Relaxed crystal structures

Mg2RuSi2 (C2/m), relaxed in r2SCAN:
{"group": "C2/m", "cell": {"a": 9.853, "b": 4.043, "c": 9.606, "beta": 118.5}, "sites": [["Mg", "4i", 0.0081, 0, 0.1786], ["Mg", "4i", 0.1957, 0, 0.6112], ["Ru", "4i", 0.2745, 0, 0.1307], ["Si", "4i", 0.3607, 0, 0.9392], ["Si", "4i", 0.4975, 0, 0.6208]]}

Mg2RuSi2 (Immm), relaxed in r2SCAN:
{"group": "Immm", "cell": {"a": 8.18, "b": 4.87, "c": 4.1}, "sites": [["Mg", "4f", 0.1948, 0.5, 0], ["Ru", "2a", 0, 0, 0], ["Si", "4h", 0, 0.255, 0.5]]}

Mg2RuSi2 (C2/m), relaxed in r2SCAN:
{"group": "C2/m", "cell": {"a": 8.821, "b": 4.874, "c": 4.111, "beta": 112.02}, "sites": [["Mg", "4i", 0.6939, 0, 0.1674], ["Ru", "2a", 0, 0, 0], ["Si", "4h", 0, 0.2545, 0.5]]}
